Relaxed structures from a DFT study of S on N's site at the threading edge (a-type) dislocation in GaN (P63mc)

They can include metastable forms and reference structures, such as a clean host or a free molecule. Learned potentials proposed many of the starting structures, and made any amorphous part.

The defect in the perfect supercell (Ga336N335S, charge -1), relaxed in r2SCAN:
672
Lattice="17.5099 -19.2996 0 20.6935 19.2996 0 0 0 10.3674" pbc="T T T"
Ga 22.354 -14.696 0
Ga 14.285 -11.891 0
Ga 17.51 -11.929 0.004
Ga 20.735 -11.891 0
Ga 15.916 -9.174 -0.001
Ga 19.104 -9.174 -0.001
Ga 1.619 -0.983 0
Ga 36.584 -0.983 0
Ga 4.786 -0.928 -0.001
Ga 33.416 -0.929 -0.001
Ga 3.199 1.83 0.005
Ga 6.381 1.834 -0.001
Ga 31.822 1.832 -0.001
Ga 35.004 1.829 0.004
Ga 33.359 4.603 0
Ga 17.51 -17.752 0.1
Ga 15.666 -14.559 0.1
Ga 19.353 -14.558 0.101
N 9.545 -9.188 1.949
N 25.475 -9.186 1.949
N 7.957 -6.433 1.949
N 11.139 -6.429 1.949
N 14.325 -6.429 1.949
N 17.51 -6.429 1.95
N 20.696 -6.428 1.949
N 23.881 -6.428 1.948
N 27.063 -6.431 1.948
N 30.245 -6.435 1.948
N 6.368 -3.679 1.95
N 9.55 -3.675 1.949
N 12.734 -3.674 1.948
N 15.918 -3.673 1.948
N 19.102 -3.673 1.948
N 22.286 -3.673 1.948
N 25.47 -3.674 1.948
N 28.652 -3.676 1.948
N 31.834 -3.68 1.949
N 11.145 -0.918 1.948
N 14.328 -0.918 1.948
N 17.511 -0.918 1.947
N 20.694 -0.918 1.947
N 23.877 -0.918 1.947
N 27.059 -0.919 1.948
N 30.241 -0.921 1.95
N 9.555 1.838 1.949
N 12.737 1.838 1.948
N 15.92 1.838 1.947
N 19.102 1.838 1.946
N 22.284 1.838 1.947
N 25.466 1.838 1.947
N 28.648 1.838 1.949
N 11.15 4.596 1.948
N 14.33 4.595 1.947
N 17.511 4.594 1.946
N 20.692 4.594 1.947
N 23.873 4.594 1.947
N 27.054 4.595 1.948
N 19.101 7.35 1.947
N 22.283 7.35 1.947
N 9.557 7.355 1.949
N 12.738 7.352 1.947
N 15.919 7.35 1.947
N 25.465 7.351 1.948
N 28.646 7.353 1.949
N 11.146 10.11 1.948
N 14.327 10.106 1.947
N 17.51 10.105 1.947
N 20.692 10.105 1.947
N 23.875 10.105 1.948
N 27.058 10.108 1.948
N 15.917 12.86 1.948
N 19.101 12.859 1.948
N 22.285 12.859 1.949
N 25.469 12.861 1.949
N 17.51 -17.499 2.002
N 15.885 -14.686 2.001
N 19.134 -14.685 2.002
N 22.303 -14.7 1.952
N 11.134 -11.943 1.951
N 14.314 -11.934 1.952
N 17.51 -11.94 1.953
N 20.706 -11.933 1.952
N 23.886 -11.942 1.951
N 12.727 -9.182 1.951
N 15.916 -9.184 1.952
N 19.105 -9.184 1.952
N 22.293 -9.181 1.95
N 1.597 -0.936 1.952
N 4.778 -0.923 1.952
N 7.961 -0.92 1.95
N 33.425 -0.924 1.952
N 36.606 -0.937 1.952
N 3.189 1.835 1.954
N 6.373 1.838 1.952
N 31.83 1.837 1.952
N 35.014 1.835 1.953
N 7.971 4.598 1.95
N 30.233 4.597 1.95
N 33.41 4.599 1.952
N 17.506 15.612 1.95
N 20.693 15.613 1.951
N 23.879 15.612 1.951
Ga 14.286 -15.636 2.61
Ga 17.509 -15.624 2.574
Ga 20.733 -15.636 2.61
Ga 12.721 -12.859 2.593
Ga 22.299 -12.858 2.593
Ga 15.909 -12.825 2.61
Ga 19.111 -12.825 2.61
Ga 11.135 -10.103 2.59
Ga 14.318 -10.091 2.594
Ga 17.51 -10.092 2.592
Ga 20.703 -10.091 2.594
Ga 23.885 -10.102 2.59
Ga 27.066 -10.107 2.588
Ga 28.653 -7.352 2.587
Ga 9.548 -7.349 2.588
Ga 12.731 -7.342 2.589
Ga 15.917 -7.342 2.59
Ga 19.104 -7.342 2.589
Ga 22.29 -7.342 2.589
Ga 25.472 -7.348 2.587
Ga 4.78 -4.604 2.589
Ga 7.961 -4.596 2.588
Ga 11.143 -4.591 2.588
Ga 14.326 -4.59 2.588
Ga 17.511 -4.589 2.588
Ga 20.695 -4.589 2.587
Ga 23.879 -4.59 2.587
Ga 27.06 -4.594 2.587
Ga 30.241 -4.598 2.587
Ga 3.194 -1.855 2.594
Ga 35.008 -1.855 2.594
Ga 6.374 -1.843 2.59
Ga 9.555 -1.838 2.588
Ga 12.737 -1.836 2.587
Ga 15.919 -1.835 2.587
Ga 19.102 -1.835 2.586
Ga 22.285 -1.835 2.586
Ga 25.467 -1.837 2.587
Ga 28.648 -1.84 2.588
Ga 31.829 -1.844 2.589
Ga 1.622 0.891 2.61
Ga 4.789 0.911 2.592
Ga 7.968 0.917 2.59
Ga 11.148 0.919 2.587
Ga 14.329 0.92 2.587
Ga 17.511 0.92 2.586
Ga 20.693 0.92 2.586
Ga 23.874 0.919 2.586
Ga 27.055 0.918 2.587
Ga 30.235 0.916 2.589
Ga 33.413 0.911 2.592
Ga 36.581 0.89 2.61
Ga 6.387 3.676 2.594
Ga 9.562 3.676 2.589
Ga 12.74 3.676 2.587
Ga 15.92 3.676 2.586
Ga 19.102 3.675 2.586
Ga 22.283 3.675 2.586
Ga 25.463 3.675 2.587
Ga 28.641 3.675 2.589
Ga 31.816 3.675 2.594
Ga 7.969 6.437 2.59
Ga 11.149 6.434 2.587
Ga 14.329 6.432 2.586
Ga 17.51 6.431 2.586
Ga 20.692 6.431 2.586
Ga 23.874 6.431 2.586
Ga 27.055 6.433 2.587
Ga 30.234 6.435 2.59
Ga 12.736 9.189 2.587
Ga 15.918 9.187 2.586
Ga 19.101 9.186 2.586
Ga 22.284 9.186 2.586
Ga 25.466 9.188 2.587
Ga 28.648 9.191 2.588
Ga 14.324 11.943 2.587
Ga 17.508 11.941 2.587
Ga 20.692 11.94 2.587
Ga 23.877 11.941 2.588
Ga 27.061 11.944 2.588
Ga 15.912 14.695 2.589
Ga 19.099 14.693 2.589
Ga 22.287 14.694 2.59
Ga 20.693 17.446 2.592
N 14.302 -15.632 4.548
N 17.51 -15.623 4.541
N 20.718 -15.631 4.548
N 12.729 -12.863 4.545
N 22.291 -12.863 4.545
N 15.913 -12.841 4.548
N 19.107 -12.841 4.548
N 11.139 -10.106 4.542
N 14.322 -10.099 4.545
N 17.51 -10.101 4.546
N 20.699 -10.098 4.545
N 23.881 -10.105 4.542
N 27.064 -10.108 4.54
N 9.55 -7.35 4.541
N 28.653 -7.352 4.54
N 12.733 -7.345 4.541
N 15.918 -7.346 4.542
N 19.103 -7.346 4.542
N 22.288 -7.345 4.541
N 25.471 -7.349 4.54
N 4.779 -4.601 4.542
N 7.961 -4.596 4.541
N 11.143 -4.592 4.54
N 14.327 -4.591 4.54
N 17.51 -4.591 4.54
N 20.694 -4.591 4.54
N 23.878 -4.591 4.54
N 27.06 -4.594 4.54
N 30.242 -4.597 4.54
N 3.19 -1.847 4.545
N 6.371 -1.84 4.542
N 9.553 -1.837 4.541
N 12.736 -1.836 4.54
N 15.919 -1.836 4.539
N 19.102 -1.836 4.539
N 22.285 -1.836 4.539
N 25.468 -1.837 4.539
N 28.65 -1.839 4.54
N 31.832 -1.842 4.542
N 35.013 -1.848 4.545
N 1.611 0.902 4.549
N 4.781 0.916 4.546
N 7.964 0.918 4.542
N 11.146 0.919 4.54
N 14.328 0.92 4.539
N 17.511 0.92 4.538
N 20.693 0.92 4.538
N 23.875 0.919 4.539
N 27.057 0.919 4.54
N 30.239 0.917 4.542
N 33.422 0.915 4.546
N 36.592 0.902 4.548
N 6.379 3.676 4.545
N 9.558 3.676 4.541
N 12.739 3.676 4.539
N 15.92 3.676 4.538
N 19.101 3.675 4.538
N 22.283 3.675 4.539
N 25.464 3.675 4.539
N 28.645 3.675 4.541
N 31.825 3.675 4.545
N 7.965 6.435 4.542
N 11.146 6.433 4.54
N 14.328 6.432 4.539
N 17.51 6.431 4.538
N 20.692 6.431 4.538
N 23.875 6.432 4.539
N 27.057 6.433 4.54
N 30.239 6.434 4.542
N 12.735 9.189 4.539
N 15.918 9.188 4.539
N 19.101 9.187 4.539
N 22.284 9.187 4.539
N 25.467 9.188 4.54
N 28.65 9.19 4.541
N 14.325 11.944 4.54
N 17.508 11.943 4.54
N 20.693 11.943 4.54
N 23.877 11.944 4.54
N 27.061 11.945 4.54
N 15.914 14.698 4.541
N 19.1 14.698 4.542
N 22.286 14.698 4.542
N 20.693 17.455 4.545
Ga 17.509 -17.5 5.128
Ga 15.885 -14.685 5.128
Ga 19.135 -14.685 5.128
Ga 22.307 -14.698 5.187
Ga 11.132 -11.942 5.181
Ga 14.311 -11.931 5.187
Ga 17.51 -11.931 5.192
Ga 20.709 -11.93 5.187
Ga 23.888 -11.941 5.181
Ga 9.545 -9.187 5.18
Ga 12.726 -9.18 5.181
Ga 15.916 -9.18 5.183
Ga 19.105 -9.18 5.183
Ga 22.294 -9.179 5.181
Ga 25.475 -9.186 5.18
Ga 7.958 -6.433 5.179
Ga 11.139 -6.428 5.18
Ga 14.325 -6.427 5.18
Ga 17.51 -6.426 5.18
Ga 20.696 -6.426 5.18
Ga 23.881 -6.427 5.179
Ga 27.063 -6.431 5.179
Ga 30.244 -6.435 5.179
Ga 6.369 -3.68 5.181
Ga 9.551 -3.675 5.18
Ga 12.735 -3.673 5.179
Ga 15.918 -3.672 5.179
Ga 19.102 -3.672 5.179
Ga 22.286 -3.672 5.178
Ga 25.469 -3.674 5.178
Ga 28.651 -3.677 5.179
Ga 31.833 -3.681 5.18
Ga 1.597 -0.941 5.187
Ga 4.782 -0.925 5.183
Ga 7.964 -0.921 5.181
Ga 11.146 -0.918 5.179
Ga 14.328 -0.917 5.178
Ga 17.511 -0.917 5.178
Ga 20.693 -0.917 5.178
Ga 23.876 -0.918 5.178
Ga 27.058 -0.919 5.179
Ga 30.239 -0.922 5.18
Ga 33.421 -0.926 5.183
Ga 36.605 -0.941 5.187
Ga 3.196 1.831 5.193
Ga 6.377 1.836 5.183
Ga 9.557 1.838 5.18
Ga 12.738 1.838 5.179
Ga 15.92 1.838 5.178
Ga 19.102 1.838 5.177
Ga 22.284 1.838 5.178
Ga 25.465 1.838 5.178
Ga 28.646 1.837 5.18
Ga 31.826 1.835 5.183
Ga 35.006 1.83 5.192
Ga 7.972 4.598 5.181
Ga 11.15 4.596 5.179
Ga 14.33 4.595 5.178
Ga 17.511 4.594 5.178
Ga 20.692 4.594 5.178
Ga 23.873 4.594 5.178
Ga 27.053 4.595 5.179
Ga 30.231 4.597 5.181
Ga 33.406 4.601 5.187
Ga 19.101 7.349 5.178
Ga 22.283 7.35 5.178
Ga 9.558 7.355 5.18
Ga 12.738 7.352 5.178
Ga 15.919 7.35 5.178
Ga 25.465 7.351 5.179
Ga 28.645 7.354 5.18
Ga 11.146 10.11 5.179
Ga 14.327 10.106 5.178
Ga 17.509 10.105 5.178
Ga 20.692 10.104 5.178
Ga 23.875 10.105 5.179
Ga 27.058 10.108 5.179
Ga 15.916 12.859 5.179
Ga 19.1 12.858 5.179
Ga 22.285 12.858 5.18
Ga 25.469 12.86 5.18
Ga 17.505 15.61 5.181
Ga 20.693 15.611 5.181
Ga 23.881 15.611 5.181
N 17.51 -17.5 7.084
N 15.884 -14.685 7.084
N 19.135 -14.685 7.084
N 22.298 -14.7 7.139
N 11.134 -11.943 7.134
N 14.316 -11.938 7.139
N 17.51 -11.946 7.148
N 20.704 -11.938 7.139
N 23.886 -11.942 7.134
N 9.546 -9.188 7.133
N 12.727 -9.183 7.133
N 15.918 -9.186 7.136
N 19.103 -9.186 7.136
N 22.293 -9.182 7.133
N 25.474 -9.186 7.132
N 7.957 -6.433 7.132
N 11.139 -6.429 7.132
N 14.325 -6.429 7.133
N 17.51 -6.429 7.133
N 20.695 -6.429 7.133
N 23.881 -6.428 7.132
N 27.063 -6.431 7.131
N 30.245 -6.435 7.131
N 6.367 -3.678 7.133
N 9.55 -3.675 7.132
N 12.734 -3.674 7.132
N 15.918 -3.674 7.132
N 19.102 -3.673 7.132
N 22.286 -3.674 7.131
N 25.47 -3.674 7.131
N 28.652 -3.676 7.132
N 31.835 -3.679 7.133
N 1.594 -0.933 7.139
N 4.778 -0.921 7.136
N 7.961 -0.919 7.133
N 11.144 -0.918 7.132
N 14.327 -0.918 7.131
N 17.511 -0.918 7.131
N 20.694 -0.918 7.131
N 23.877 -0.918 7.131
N 27.059 -0.919 7.132
N 30.242 -0.921 7.133
N 33.425 -0.922 7.136
N 36.608 -0.933 7.139
N 3.184 1.838 7.148
N 6.371 1.838 7.136
N 9.555 1.838 7.133
N 12.737 1.838 7.131
N 15.919 1.838 7.13
N 19.102 1.838 7.13
N 22.284 1.838 7.13
N 25.466 1.838 7.131
N 28.649 1.838 7.133
N 31.832 1.837 7.136
N 35.019 1.838 7.148
N 7.969 4.598 7.133
N 11.149 4.596 7.132
N 14.33 4.595 7.13
N 17.511 4.594 7.13
N 20.692 4.594 7.13
N 23.874 4.594 7.13
N 27.054 4.595 7.131
N 30.234 4.597 7.133
N 33.415 4.599 7.139
N 19.101 7.35 7.13
N 22.283 7.35 7.13
N 9.557 7.354 7.132
N 12.738 7.352 7.131
N 15.919 7.35 7.13
N 25.465 7.351 7.131
N 28.646 7.353 7.132
N 11.146 10.11 7.131
N 14.327 10.107 7.131
N 17.51 10.105 7.131
N 20.692 10.105 7.131
N 23.875 10.105 7.131
N 27.058 10.108 7.132
N 15.917 12.86 7.131
N 19.101 12.859 7.132
N 22.285 12.859 7.132
N 25.468 12.861 7.132
N 17.507 15.613 7.133
N 20.693 15.613 7.134
N 23.879 15.614 7.133
Ga 17.51 -15.623 7.443
Ga 14.309 -15.62 7.766
Ga 20.71 -15.619 7.766
Ga 12.721 -12.859 7.775
Ga 15.906 -12.853 7.766
Ga 19.113 -12.853 7.766
Ga 22.299 -12.858 7.775
Ga 11.136 -10.103 7.772
Ga 14.319 -10.093 7.771
Ga 17.51 -10.097 7.777
Ga 20.701 -10.093 7.771
Ga 23.885 -10.102 7.772
Ga 27.066 -10.107 7.771
Ga 28.653 -7.352 7.77
Ga 9.548 -7.349 7.771
Ga 12.731 -7.343 7.771
Ga 15.918 -7.343 7.772
Ga 19.103 -7.343 7.772
Ga 22.29 -7.342 7.771
Ga 25.472 -7.348 7.771
Ga 4.779 -4.603 7.771
Ga 7.961 -4.596 7.771
Ga 11.143 -4.591 7.771
Ga 14.327 -4.59 7.771
Ga 17.51 -4.589 7.771
Ga 20.695 -4.59 7.771
Ga 23.879 -4.59 7.77
Ga 27.06 -4.594 7.77
Ga 30.242 -4.598 7.771
Ga 3.193 -1.852 7.771
Ga 35.01 -1.853 7.77
Ga 6.373 -1.842 7.773
Ga 9.554 -1.838 7.771
Ga 12.737 -1.836 7.771
Ga 15.919 -1.835 7.77
Ga 19.102 -1.835 7.77
Ga 22.285 -1.836 7.77
Ga 25.467 -1.837 7.77
Ga 28.649 -1.84 7.771
Ga 31.83 -1.843 7.772
Ga 1.597 0.902 7.766
Ga 4.785 0.914 7.777
Ga 7.966 0.917 7.773
Ga 11.147 0.919 7.771
Ga 14.329 0.92 7.77
Ga 17.511 0.92 7.769
Ga 20.693 0.92 7.769
Ga 23.875 0.919 7.77
Ga 27.056 0.918 7.771
Ga 30.236 0.916 7.772
Ga 33.418 0.913 7.777
Ga 36.606 0.902 7.766
Ga 6.385 3.675 7.771
Ga 9.561 3.676 7.771
Ga 12.74 3.676 7.77
Ga 15.92 3.676 7.769
Ga 19.102 3.675 7.769
Ga 22.283 3.675 7.769
Ga 25.463 3.675 7.77
Ga 28.642 3.675 7.771
Ga 31.818 3.674 7.771
Ga 7.969 6.436 7.772
Ga 11.148 6.434 7.771
Ga 14.329 6.432 7.77
Ga 17.51 6.431 7.769
Ga 20.692 6.431 7.769
Ga 23.874 6.431 7.77
Ga 27.055 6.433 7.771
Ga 30.235 6.435 7.772
Ga 12.736 9.189 7.77
Ga 15.918 9.187 7.77
Ga 19.101 9.186 7.77
Ga 22.284 9.186 7.77
Ga 25.466 9.188 7.771
Ga 28.648 9.191 7.771
Ga 14.325 11.943 7.77
Ga 17.508 11.941 7.77
Ga 20.692 11.94 7.771
Ga 23.877 11.941 7.771
Ga 27.061 11.944 7.771
Ga 15.913 14.695 7.771
Ga 19.099 14.694 7.772
Ga 22.287 14.694 7.772
Ga 20.693 17.445 7.775
N 14.263 -15.621 9.728
S 17.51 -15.623 9.713
N 20.756 -15.62 9.729
N 12.719 -12.858 9.73
N 22.301 -12.857 9.73
N 15.885 -12.813 9.728
N 19.135 -12.812 9.728
N 11.137 -10.102 9.726
N 14.314 -10.076 9.723
N 17.51 -10.1 9.73
N 20.706 -10.076 9.723
N 23.884 -10.101 9.725
N 27.065 -10.107 9.724
N 28.653 -7.352 9.723
N 9.549 -7.349 9.724
N 12.73 -7.338 9.724
N 15.918 -7.343 9.725
N 19.102 -7.342 9.725
N 22.291 -7.338 9.724
N 25.471 -7.348 9.724
N 4.783 -4.606 9.724
N 7.962 -4.596 9.724
N 11.143 -4.59 9.724
N 14.327 -4.59 9.724
N 17.511 -4.589 9.724
N 20.694 -4.589 9.723
N 23.879 -4.589 9.723
N 27.06 -4.594 9.723
N 30.241 -4.598 9.724
N 3.205 -1.865 9.724
N 34.997 -1.866 9.723
N 6.374 -1.841 9.726
N 9.555 -1.837 9.724
N 12.737 -1.836 9.723
N 15.919 -1.835 9.723
N 19.102 -1.835 9.723
N 22.285 -1.835 9.723
N 25.467 -1.836 9.723
N 28.648 -1.84 9.724
N 31.829 -1.843 9.725
N 1.621 0.863 9.728
N 4.783 0.915 9.73
N 7.967 0.916 9.726
N 11.148 0.919 9.724
N 14.329 0.92 9.723
N 17.511 0.92 9.722
N 20.693 0.92 9.722
N 23.874 0.919 9.723
N 27.056 0.918 9.723
N 30.236 0.915 9.725
N 33.42 0.914 9.73
N 36.582 0.863 9.728
N 6.402 3.671 9.723
N 9.566 3.675 9.724
N 12.741 3.675 9.723
N 15.921 3.675 9.722
N 19.101 3.675 9.722
N 22.282 3.675 9.722
N 25.462 3.675 9.723
N 28.637 3.674 9.723
N 31.802 3.67 9.723
N 7.969 6.435 9.725
N 11.148 6.433 9.723
N 14.329 6.432 9.722
N 17.51 6.431 9.722
N 20.692 6.431 9.722
N 23.874 6.431 9.723
N 27.055 6.432 9.724
N 30.234 6.434 9.725
N 12.735 9.189 9.723
N 15.918 9.187 9.723
N 19.101 9.187 9.723
N 22.284 9.187 9.723
N 25.467 9.188 9.723
N 28.649 9.19 9.724
N 14.323 11.942 9.723
N 17.507 11.941 9.723
N 20.693 11.941 9.723
N 23.878 11.942 9.724
N 27.062 11.943 9.724
N 15.909 14.692 9.724
N 19.098 14.694 9.725
N 22.288 14.694 9.725
N 20.693 17.444 9.73
Ga 11.123 -11.936 10.366
Ga 23.897 -11.935 10.366
Ga 9.543 -9.185 10.364
Ga 12.719 -9.168 10.366
Ga 22.301 -9.168 10.365
Ga 25.478 -9.183 10.363
Ga 7.957 -6.433 10.363
Ga 11.137 -6.425 10.364
Ga 14.324 -6.425 10.364
Ga 17.51 -6.423 10.364
Ga 20.696 -6.424 10.363
Ga 23.883 -6.423 10.363
Ga 27.063 -6.431 10.362
Ga 30.244 -6.436 10.362
Ga 6.371 -3.681 10.364
Ga 9.552 -3.674 10.363
Ga 12.735 -3.672 10.363
Ga 15.919 -3.671 10.363
Ga 19.103 -3.671 10.362
Ga 22.286 -3.672 10.362
Ga 25.47 -3.673 10.362
Ga 28.65 -3.677 10.363
Ga 31.831 -3.682 10.363
Ga 7.966 -0.921 10.364
Ga 11.146 -0.918 10.363
Ga 14.328 -0.917 10.362
Ga 17.511 -0.917 10.362
Ga 20.693 -0.917 10.361
Ga 23.876 -0.918 10.362
Ga 27.057 -0.919 10.363
Ga 30.237 -0.923 10.364
Ga 9.559 1.837 10.364
Ga 12.739 1.838 10.362
Ga 15.92 1.838 10.361
Ga 19.102 1.838 10.361
Ga 22.283 1.838 10.361
Ga 25.464 1.838 10.362
Ga 28.644 1.836 10.363
Ga 7.986 4.598 10.365
Ga 11.155 4.596 10.363
Ga 14.331 4.595 10.362
Ga 17.511 4.594 10.361
Ga 20.692 4.594 10.361
Ga 23.872 4.594 10.362
Ga 27.049 4.595 10.363
Ga 30.217 4.597 10.365
Ga 15.92 7.35 10.362
Ga 19.101 7.349 10.361
Ga 22.283 7.349 10.362
Ga 9.562 7.356 10.363
Ga 12.739 7.352 10.362
Ga 25.463 7.351 10.362
Ga 28.642 7.354 10.364
Ga 11.147 10.11 10.362
Ga 14.327 10.105 10.362
Ga 17.509 10.103 10.362
Ga 20.692 10.103 10.362
Ga 23.875 10.104 10.362
Ga 27.057 10.107 10.363
Ga 15.914 12.855 10.363
Ga 19.1 12.854 10.363
Ga 22.285 12.855 10.363
Ga 25.471 12.857 10.364
Ga 17.499 15.598 10.365
Ga 20.693 15.6 10.366
Ga 23.887 15.599 10.366
